Relaxed surfaces of YCu3O4 (Pm-3n)

Miller indices refer to the conventional cell with roughly a = 5.6 Å. A slab's termination, or an adsorbate's site, needn't be the most stable one. Unless it was free, the lattice is the bulk crystal's, which may come from another functional.

A (110) slab with Cl added as an adsorbate (1 Cl, 36 Cu, 48 O and 12 Y atoms, net moment 0.3 μB), relaxed in r2SCAN with the first 48 atoms held:
97
Lattice="7.9094 0 0 -0.0126 11.1899 0 0 0 26.1976" pbc="T T F"
O 4.116 1.397 6.574
Cu 5.931 1.38 6.567
O 7.751 1.37 6.574
O 4.108 4.164 6.591
Cu 5.923 4.175 6.58
O 7.743 4.195 6.583
O 4.11 6.992 6.574
Cu 5.925 6.975 6.567
O 7.744 6.965 6.574
O 4.102 9.759 6.591
Cu 5.917 9.77 6.58
O 7.736 9.79 6.583
Cu 3.098 2.777 7.319
Cu 0.843 5.583 7.315
Cu 3.092 8.372 7.319
Cu 0.837 11.178 7.315
Y 0.081 2.785 8.24
Y 3.862 5.584 8.245
Y 0.075 8.38 8.24
Y 3.856 11.179 8.245
O 1.967 1.378 8.316
O 1.966 4.186 8.335
O 1.961 6.973 8.316
O 1.96 9.781 8.335
O 5.931 1.397 8.56
O 5.93 4.205 8.584
O 5.924 6.992 8.56
O 5.924 9.8 8.584
Cu 4.948 2.798 9.442
Cu 4.942 8.393 9.442
Cu 6.918 0.003 9.452
Cu 6.912 5.598 9.452
O 0.011 1.387 10.364
Cu 1.98 1.402 10.366
O 3.949 1.412 10.358
O 0 4.183 10.381
Cu 1.968 4.193 10.373
O 3.937 4.208 10.375
O 0.005 6.982 10.364
Cu 1.974 6.997 10.366
O 3.942 7.007 10.358
O -0.006 9.778 10.381
Cu 1.962 9.788 10.373
O 3.931 9.803 10.375
Cu 4.937 0 11.357
Cu 6.915 2.792 11.357
Cu 4.931 5.594 11.357
Cu 6.909 8.387 11.357
O 5.917 6.994 12.244
O 5.932 1.396 12.26
O 5.93 4.191 12.278
Y 7.863 5.596 12.343
O 5.913 9.784 12.262
Y 7.856 11.185 12.345
O 1.999 1.392 12.402
Y 4.008 2.794 12.362
O 1.992 4.195 12.385
O 1.971 6.98 12.387
Y 3.967 8.392 12.351
O 1.965 9.793 12.369
Cu 0.954 2.796 13.326
Cu 3.026 5.586 13.348
Cu 0.919 8.39 13.317
Cu 3.032 0.005 13.35
O 7.825 1.397 14.395
O 7.823 4.188 14.398
O 4.032 7.004 14.384
Cu 5.902 6.97 14.4
O 7.768 6.957 14.352
O 4.027 9.785 14.393
Cu 5.898 9.806 14.408
O 7.765 9.815 14.352
O 4.086 1.403 14.456
Cu 5.952 1.402 14.469
O 4.077 4.205 14.451
Cu 5.946 4.194 14.466
Cu 0.917 0.014 15.282
Cu 0.915 5.567 15.279
Cu 2.961 8.397 15.301
Cu 3.085 2.805 15.36
O 1.871 6.954 16.118
O 2.036 1.381 16.204
O 2.034 4.218 16.236
Y 0.204 8.389 16.236
O 1.86 9.835 16.155
Y 0.346 2.794 16.27
Y 3.705 5.706 16.337
Y 3.696 11.086 16.336
Cl 3.943 8.38 17.646
O 4.999 0.13 17.986
Cu 6.159 1.467 18.039
Cu 6.157 4.117 18.038
O 4.997 5.453 17.985
Cu 6.103 6.898 18.047
Cu 6.099 9.88 18.043
O 7.153 8.39 18.085
O 7.359 2.793 18.17

A (110) slab with Cl added as an adsorbate (1 Cl, 36 Cu, 48 O and 12 Y atoms, net moment 0.8 μB), relaxed in r2SCAN with the first 48 atoms held:
97
Lattice="7.9094 0 0 -0.0126 11.1899 0 0 0 26.1976" pbc="T T F"
Cu 5.926 1.397 5.699
O 7.047 2.797 5.653
Cu 5.923 4.195 5.703
O 4.799 5.592 5.652
Cu 5.92 6.992 5.7
O 7.039 8.392 5.653
Cu 5.916 9.79 5.703
O 4.792 11.187 5.652
Y 3.694 0.003 7.438
Y 0.245 2.794 7.441
O 1.963 4.2 7.438
Y 3.687 5.598 7.438
Y 0.239 8.389 7.442
O 1.957 9.795 7.438
O 1.968 1.396 7.461
O 1.962 6.991 7.461
Cu 3.008 2.804 8.359
Cu 0.92 5.59 8.354
Cu 3.001 8.399 8.359
Cu 0.914 11.185 8.354
O 4.035 1.416 9.285
Cu 5.925 1.394 9.261
O 7.814 1.379 9.283
O 4.037 4.186 9.277
Cu 5.923 4.198 9.253
O 7.81 4.21 9.277
O 4.028 7.011 9.285
Cu 5.918 6.989 9.261
O 7.808 6.974 9.283
O 4.03 9.781 9.277
Cu 5.917 9.793 9.253
O 7.804 9.805 9.277
Cu 2.972 0 10.358
Cu 0.988 2.803 10.358
Cu 2.966 5.595 10.358
Cu 0.982 8.398 10.358
Y 0 0 11.349
O 1.977 1.4 11.349
Y 3.952 2.797 11.349
O 1.974 4.201 11.332
O 5.926 4.195 11.349
Y -0.006 5.595 11.349
O 1.971 6.995 11.349
Y 3.945 8.392 11.349
O 1.967 9.796 11.332
O 5.92 9.79 11.349
O 5.929 1.394 11.366
O 5.923 6.989 11.366
Cu 6.912 2.8 12.337
Cu 4.934 5.587 12.339
Cu 6.903 8.394 12.339
Cu 4.92 11.183 12.343
O 0.028 4.219 13.249
O 0.038 1.392 13.253
O 3.923 1.432 13.275
O 3.906 4.182 13.26
O 0.036 6.988 13.26
O 3.925 7.016 13.268
O 0.011 9.816 13.251
O 3.888 9.773 13.264
Cu 1.981 1.405 13.357
Cu 1.971 4.211 13.352
Cu 1.982 6.995 13.358
Cu 1.95 9.8 13.358
Cu 6.921 0.025 14.201
Cu 4.942 2.809 14.226
Cu 6.93 5.618 14.23
Cu 4.929 8.394 14.233
O 5.924 1.409 15.097
O 5.949 4.205 15.098
O 5.941 7.018 15.139
O 5.907 9.826 15.067
O 1.956 1.393 15.369
Y 0.046 2.803 15.434
O 1.984 4.203 15.356
Y 3.925 5.592 15.429
O 1.983 6.991 15.37
Y 0.037 8.398 15.437
O 1.96 9.777 15.368
Y 3.853 11.187 15.426
Cu 3.079 2.783 16.328
Cu 0.903 5.6 16.339
Cu 3.071 8.385 16.336
Cu 0.826 0.006 16.389
O 4.106 4.135 17.03
O 7.812 4.224 17.043
O 4.097 7.04 17.05
O 4.085 1.407 17.084
Cu 5.902 1.404 17.106
O 7.717 1.405 17.102
O 7.813 6.973 17.051
O 4.069 9.759 17.075
Cu 5.886 9.779 17.09
O 7.7 9.799 17.089
Cu 5.955 4.271 17.208
Cu 5.954 6.913 17.217
Cl 5.894 5.587 19.055

A (110) slab with Cl added as an adsorbate (1 Cl, 36 Cu, 48 O and 12 Y atoms, net moment 0.6 μB), relaxed in r2SCAN with the first 48 atoms held:
97
Lattice="7.9094 0 0 -0.0126 11.1899 0 0 0 26.1976" pbc="T T F"
O 4.116 1.397 6.574
Cu 5.931 1.38 6.567
O 7.751 1.37 6.574
O 4.108 4.164 6.591
Cu 5.923 4.175 6.58
O 7.743 4.195 6.583
O 4.11 6.992 6.574
Cu 5.925 6.975 6.567
O 7.744 6.965 6.574
O 4.102 9.759 6.591
Cu 5.917 9.77 6.58
O 7.736 9.79 6.583
Cu 3.098 2.777 7.319
Cu 0.843 5.583 7.315
Cu 3.092 8.372 7.319
Cu 0.837 11.178 7.315
Y 0.081 2.785 8.24
Y 3.862 5.584 8.245
Y 0.075 8.38 8.24
Y 3.856 11.179 8.245
O 1.967 1.378 8.316
O 1.966 4.186 8.335
O 1.961 6.973 8.316
O 1.96 9.781 8.335
O 5.931 1.397 8.56
O 5.93 4.205 8.584
O 5.924 6.992 8.56
O 5.924 9.8 8.584
Cu 4.948 2.798 9.442
Cu 4.942 8.393 9.442
Cu 6.918 0.003 9.452
Cu 6.912 5.598 9.452
O 0.011 1.387 10.364
Cu 1.98 1.402 10.366
O 3.949 1.412 10.358
O 0 4.183 10.381
Cu 1.968 4.193 10.373
O 3.937 4.208 10.375
O 0.005 6.982 10.364
Cu 1.974 6.997 10.366
O 3.942 7.007 10.358
O -0.006 9.778 10.381
Cu 1.962 9.788 10.373
O 3.931 9.803 10.375
Cu 4.937 0 11.357
Cu 6.915 2.792 11.357
Cu 4.931 5.594 11.357
Cu 6.909 8.387 11.357
O 5.932 1.397 12.262
O 5.933 4.194 12.275
Y 7.9 5.575 12.328
O 1.983 6.981 12.339
O 5.902 6.992 12.336
Y 3.953 8.407 12.33
O 5.917 9.783 12.272
O 1.987 1.385 12.385
Y 4.008 2.796 12.358
O 2.012 4.197 12.365
O 1.936 9.782 12.387
Y 7.843 11.182 12.358
Cu 3.015 0.005 13.33
Cu 0.962 2.768 13.305
Cu 3.016 5.594 13.314
Cu 0.92 8.382 13.314
O 7.876 4.157 14.337
Cu 5.915 6.922 14.333
O 7.858 6.948 14.255
O 3.94 7.038 14.332
O 7.808 1.342 14.419
O 4.053 1.418 14.424
O 4.084 4.228 14.439
Cu 5.97 4.155 14.438
O 3.995 9.788 14.395
Cu 5.868 9.832 14.435
Cu 5.932 1.392 14.477
O 7.737 9.764 14.454
Cu 0.947 5.583 15.288
Cu 2.887 8.424 15.266
Cu 3.086 2.826 15.372
Cu 0.865 11.148 15.372
O 1.979 1.384 16.231
Y 0.326 2.833 16.197
O 2.057 4.233 16.243
O 1.912 7.011 16.197
Y 3.72 5.758 16.262
O 5.956 6.724 16.278
Y 0.067 8.309 16.281
O 1.883 9.761 16.259
Y 3.64 11.181 16.263
Cu 6.478 5.119 16.989
Cu 5.788 2.068 17.73
O 6.873 3.511 17.696
O 4.869 0.539 17.905
Cu 6 10.336 17.955
O 6.999 8.859 18.071
Cu 5.591 7.706 18.335
Cl 4.031 6.339 18.879

A (110) slab with H2O added as an adsorbate (36 Cu, 2 H, 49 O and 12 Y atoms, net moment 0.5 μB), relaxed in r2SCAN with the first 48 atoms held:
99
Lattice="7.9094 0 0 -0.0126 11.1899 0 0 0 26.1976" pbc="T T F"
Cu 5.926 1.397 5.699
O 7.047 2.797 5.653
Cu 5.923 4.195 5.703
O 4.799 5.592 5.652
Cu 5.92 6.992 5.7
O 7.039 8.392 5.653
Cu 5.916 9.79 5.703
O 4.792 11.187 5.652
Y 3.694 0.003 7.438
Y 0.245 2.794 7.441
O 1.963 4.2 7.438
Y 3.687 5.598 7.438
Y 0.239 8.389 7.442
O 1.957 9.795 7.438
O 1.968 1.396 7.461
O 1.962 6.991 7.461
Cu 3.008 2.804 8.359
Cu 0.92 5.59 8.354
Cu 3.001 8.399 8.359
Cu 0.914 11.185 8.354
O 4.035 1.416 9.285
Cu 5.925 1.394 9.261
O 7.814 1.379 9.283
O 4.037 4.186 9.277
Cu 5.923 4.198 9.253
O 7.81 4.21 9.277
O 4.028 7.011 9.285
Cu 5.918 6.989 9.261
O 7.808 6.974 9.283
O 4.03 9.781 9.277
Cu 5.917 9.793 9.253
O 7.804 9.805 9.277
Cu 2.972 0 10.358
Cu 0.988 2.803 10.358
Cu 2.966 5.595 10.358
Cu 0.982 8.398 10.358
Y 0 0 11.349
O 1.977 1.4 11.349
Y 3.952 2.797 11.349
O 1.974 4.201 11.332
O 5.926 4.195 11.349
Y -0.006 5.595 11.349
O 1.971 6.995 11.349
Y 3.945 8.392 11.349
O 1.967 9.796 11.332
O 5.92 9.79 11.349
O 5.929 1.394 11.366
O 5.923 6.989 11.366
Cu 6.912 2.801 12.338
Cu 4.93 5.586 12.34
Cu 6.903 8.395 12.337
Cu 4.921 11.181 12.34
O 0.027 9.812 13.242
O 0.048 1.399 13.255
O 3.923 1.424 13.27
O 0.022 4.223 13.252
Cu 1.962 4.203 13.349
O 3.896 4.178 13.26
O 0.027 6.995 13.26
O 3.923 7.014 13.272
O 3.891 9.772 13.259
Cu 1.989 1.398 13.359
Cu 1.976 6.999 13.352
Cu 1.963 9.807 13.351
Cu 6.929 0.02 14.185
Cu 4.938 2.795 14.218
Cu 6.927 5.621 14.226
Cu 4.935 8.392 14.227
O 5.933 9.809 15.044
O 5.94 1.404 15.083
O 5.926 4.216 15.069
O 5.922 6.994 15.157
O 1.965 4.19 15.346
O 1.955 6.987 15.342
O 1.973 1.382 15.377
Y 0.07 2.775 15.445
Y 3.866 5.591 15.433
Y 0.055 8.411 15.443
O 1.964 9.795 15.36
Y 3.887 11.189 15.444
Cu 0.847 5.588 16.337
Cu 3.085 8.398 16.333
Cu 3.104 2.778 16.363
Cu 0.848 11.187 16.383
O 4.121 1.395 17.112
Cu 5.938 1.364 17.143
O 7.757 1.377 17.117
O 4.111 4.173 17.085
Cu 5.922 4.151 17.067
O 7.739 4.196 17.08
O 4.062 7.005 17.076
Cu 5.916 7.013 17.131
O 7.773 6.983 17.075
O 4.106 9.778 17.098
O 7.744 9.803 17.125
Cu 5.926 9.858 17.113
O 5.956 7.289 19.134
H 6.777 7.761 19.328
H 5.212 7.853 19.381

A (110) slab with NH3 added as an adsorbate (36 Cu, 3 H, 1 N, 48 O and 12 Y atoms, net moment 2.2 μB), relaxed in r2SCAN with the first 48 atoms held:
100
Lattice="7.9094 0 0 -0.0126 11.1899 0 0 0 26.1976" pbc="T T F"
Cu 5.926 1.397 5.699
O 7.047 2.797 5.653
Cu 5.923 4.195 5.703
O 4.799 5.592 5.652
Cu 5.92 6.992 5.7
O 7.039 8.392 5.653
Cu 5.916 9.79 5.703
O 4.792 11.187 5.652
Y 3.694 0.003 7.438
Y 0.245 2.794 7.441
O 1.963 4.2 7.438
Y 3.687 5.598 7.438
Y 0.239 8.389 7.442
O 1.957 9.795 7.438
O 1.968 1.396 7.461
O 1.962 6.991 7.461
Cu 3.008 2.804 8.359
Cu 0.92 5.59 8.354
Cu 3.001 8.399 8.359
Cu 0.914 11.185 8.354
O 4.035 1.416 9.285
Cu 5.925 1.394 9.261
O 7.814 1.379 9.283
O 4.037 4.186 9.277
Cu 5.923 4.198 9.253
O 7.81 4.21 9.277
O 4.028 7.011 9.285
Cu 5.918 6.989 9.261
O 7.808 6.974 9.283
O 4.03 9.781 9.277
Cu 5.917 9.793 9.253
O 7.804 9.805 9.277
Cu 2.972 0 10.358
Cu 0.988 2.803 10.358
Cu 2.966 5.595 10.358
Cu 0.982 8.398 10.358
Y 0 0 11.349
O 1.977 1.4 11.349
Y 3.952 2.797 11.349
O 1.974 4.201 11.332
O 5.926 4.195 11.349
Y -0.006 5.595 11.349
O 1.971 6.995 11.349
Y 3.945 8.392 11.349
O 1.967 9.796 11.332
O 5.92 9.79 11.349
O 5.929 1.394 11.366
O 5.923 6.989 11.366
Cu 6.91 2.797 12.324
Cu 6.907 8.392 12.339
Cu 4.925 11.18 12.349
Cu 4.931 5.589 12.354
O 0.045 1.397 13.224
O 0.004 4.207 13.222
Cu 1.986 1.343 13.328
O 3.937 1.431 13.277
Cu 1.953 4.25 13.326
O 3.912 4.173 13.28
O 0.034 6.984 13.264
O 3.922 7.023 13.271
O 0.026 9.811 13.254
O 3.898 9.777 13.266
Cu 1.988 7.001 13.361
Cu 1.976 9.8 13.366
Cu 6.923 0.035 14.178
Cu 4.987 2.804 14.195
Cu 6.903 5.603 14.215
Cu 4.921 8.404 14.23
O 5.967 1.43 15.08
O 5.927 4.194 15.117
O 5.917 7.01 15.104
O 5.936 9.828 15.051
O 1.931 1.261 15.268
O 1.893 4.33 15.25
Y 0.175 2.78 15.433
O 1.963 7.029 15.363
Y 0.05 8.397 15.422
O 1.963 9.788 15.367
Y 3.927 0.144 15.51
Y 3.85 5.46 15.521
Cu 0.832 5.634 16.277
Cu 3.102 8.401 16.319
Cu 0.888 11.159 16.292
O 4.125 9.784 17.045
O 0.039 1.375 17.137
O 7.863 4.186 17.125
O 4.086 7.004 17.08
Cu 5.901 6.993 17.075
O 7.724 6.98 17.087
O 7.773 9.837 17.082
Cu 5.946 9.851 17.079
Cu 6.043 4.193 17.189
O 4.34 1.319 17.333
Cu 6.148 1.314 17.299
O 4.24 4.261 17.321
Cu 3.4 2.711 17.938
H 1.142 3.728 18.35
N 1.964 3.534 18.958
H 2.283 4.425 19.326
H 1.635 2.973 19.737

A (110) slab with NH3 added as an adsorbate (36 Cu, 3 H, 1 N, 48 O and 12 Y atoms, net moment 0.5 μB), relaxed in r2SCAN with the first 48 atoms held:
100
Lattice="7.9094 0 0 -0.0126 11.1899 0 0 0 26.1976" pbc="T T F"
Cu 5.926 1.397 5.699
O 7.047 2.797 5.653
Cu 5.923 4.195 5.703
O 4.799 5.592 5.652
Cu 5.92 6.992 5.7
O 7.039 8.392 5.653
Cu 5.916 9.79 5.703
O 4.792 11.187 5.652
Y 3.694 0.003 7.438
Y 0.245 2.794 7.441
O 1.963 4.2 7.438
Y 3.687 5.598 7.438
Y 0.239 8.389 7.442
O 1.957 9.795 7.438
O 1.968 1.396 7.461
O 1.962 6.991 7.461
Cu 3.008 2.804 8.359
Cu 0.92 5.59 8.354
Cu 3.001 8.399 8.359
Cu 0.914 11.185 8.354
O 4.035 1.416 9.285
Cu 5.925 1.394 9.261
O 7.814 1.379 9.283
O 4.037 4.186 9.277
Cu 5.923 4.198 9.253
O 7.81 4.21 9.277
O 4.028 7.011 9.285
Cu 5.918 6.989 9.261
O 7.808 6.974 9.283
O 4.03 9.781 9.277
Cu 5.917 9.793 9.253
O 7.804 9.805 9.277
Cu 2.972 0 10.358
Cu 0.988 2.803 10.358
Cu 2.966 5.595 10.358
Cu 0.982 8.398 10.358
Y 0 0 11.349
O 1.977 1.4 11.349
Y 3.952 2.797 11.349
O 1.974 4.201 11.332
O 5.926 4.195 11.349
Y -0.006 5.595 11.349
O 1.971 6.995 11.349
Y 3.945 8.392 11.349
O 1.967 9.796 11.332
O 5.92 9.79 11.349
O 5.929 1.394 11.366
O 5.923 6.989 11.366
Cu 6.908 2.801 12.338
Cu 4.927 5.585 12.339
Cu 6.907 8.396 12.338
Cu 4.924 11.18 12.339
O 0.032 4.218 13.243
O 0.031 1.403 13.262
Cu 1.983 1.404 13.349
O 3.933 1.416 13.274
O 3.898 4.177 13.258
O 0.042 6.994 13.254
O 3.916 7.017 13.268
O 0.017 9.819 13.251
Cu 1.955 9.795 13.347
O 3.889 9.772 13.257
Cu 1.969 4.211 13.35
Cu 1.982 6.992 13.357
Cu 6.932 0.03 14.23
Cu 4.941 2.795 14.236
Cu 6.922 5.616 14.184
Cu 4.933 8.389 14.213
O 5.941 4.217 15.048
O 5.934 7 15.079
O 5.916 9.811 15.063
O 5.928 1.401 15.181
O 1.963 1.391 15.337
O 1.962 9.782 15.344
Y 0.061 2.815 15.441
O 1.97 4.2 15.357
Y 3.892 5.599 15.443
O 1.967 6.977 15.376
Y 0.063 8.367 15.444
Y 3.864 11.184 15.428
Cu 3.088 2.806 16.326
Cu 0.843 11.177 16.326
Cu 0.852 5.591 16.383
Cu 3.099 8.376 16.364
O 4.057 1.41 17.069
O 7.787 1.379 17.068
O 4.109 4.185 17.095
O 7.747 4.205 17.125
Cu 5.929 4.264 17.103
O 4.113 6.993 17.114
Cu 5.931 6.966 17.148
O 7.751 6.973 17.119
Cu 5.915 9.731 17.058
O 4.106 9.773 17.094
O 7.732 9.786 17.084
Cu 5.922 1.429 17.156
N 5.943 1.661 19.132
H 6.802 2.14 19.382
H 5.131 2.203 19.408
H 5.917 0.768 19.611

A (110) slab (36 Cu, 48 O and 12 Y atoms, net moment 2.7 μB), relaxed in r2SCAN with the first 48 atoms held:
96
Lattice="7.9094 0 0 -0.0126 11.1899 0 0 0 26.1976" pbc="T T F"
Cu 5.926 1.397 5.699
O 7.047 2.797 5.653
Cu 5.923 4.195 5.703
O 4.799 5.592 5.652
Cu 5.92 6.992 5.7
O 7.039 8.392 5.653
Cu 5.916 9.79 5.703
O 4.792 11.187 5.652
Y 3.694 0.003 7.438
Y 0.245 2.794 7.441
O 1.963 4.2 7.438
Y 3.687 5.598 7.438
Y 0.239 8.389 7.442
O 1.957 9.795 7.438
O 1.968 1.396 7.461
O 1.962 6.991 7.461
Cu 3.008 2.804 8.359
Cu 0.92 5.59 8.354
Cu 3.001 8.399 8.359
Cu 0.914 11.185 8.354
O 4.035 1.416 9.285
Cu 5.925 1.394 9.261
O 7.814 1.379 9.283
O 4.037 4.186 9.277
Cu 5.923 4.198 9.253
O 7.81 4.21 9.277
O 4.028 7.011 9.285
Cu 5.918 6.989 9.261
O 7.808 6.974 9.283
O 4.03 9.781 9.277
Cu 5.917 9.793 9.253
O 7.804 9.805 9.277
Cu 2.972 0 10.358
Cu 0.988 2.803 10.358
Cu 2.966 5.595 10.358
Cu 0.982 8.398 10.358
Y 0 0 11.349
O 1.977 1.4 11.349
Y 3.952 2.797 11.349
O 1.974 4.201 11.332
O 5.926 4.195 11.349
Y -0.006 5.595 11.349
O 1.971 6.995 11.349
Y 3.945 8.392 11.349
O 1.967 9.796 11.332
O 5.92 9.79 11.349
O 5.929 1.394 11.366
O 5.923 6.989 11.366
Cu 6.908 2.799 12.338
Cu 4.931 5.588 12.349
Cu 6.91 8.394 12.337
Cu 4.926 11.183 12.351
O 0.041 1.398 13.23
O 0.008 4.212 13.23
Cu 1.982 1.342 13.333
O 3.939 1.432 13.282
O 3.916 4.178 13.274
Cu 1.955 4.256 13.328
O 0.035 6.98 13.264
O 3.916 7.02 13.267
O 0.026 9.816 13.257
O 3.892 9.776 13.251
Cu 1.983 7.008 13.358
Cu 1.972 9.797 13.363
Cu 6.916 0.048 14.193
Cu 4.984 2.813 14.22
Cu 6.907 5.604 14.215
Cu 4.924 8.411 14.197
O 5.916 9.828 15.03
O 5.956 1.436 15.119
O 5.927 4.216 15.133
O 5.914 7.021 15.076
O 1.926 4.361 15.245
O 1.941 1.241 15.267
O 1.975 7.066 15.38
Y 0.014 8.403 15.396
O 1.978 9.759 15.375
Y 3.93 0.138 15.513
Y 0.205 2.789 15.505
Y 3.873 5.508 15.487
Cu 0.874 5.662 16.305
Cu 3.065 8.413 16.293
Cu 0.897 11.135 16.306
O 4.06 7.1 17.042
O 4.081 9.716 17.037
O 0.037 1.33 17.129
O 0.005 4.241 17.112
O 7.709 6.996 17.072
Cu 5.888 7.06 17.088
Cu 5.914 9.784 17.096
O 7.745 9.817 17.068
Cu 6.126 4.434 17.2
Cu 6.163 1.147 17.317
O 4.356 1.053 17.443
O 4.325 4.56 17.399
Cu 4.183 2.805 17.546
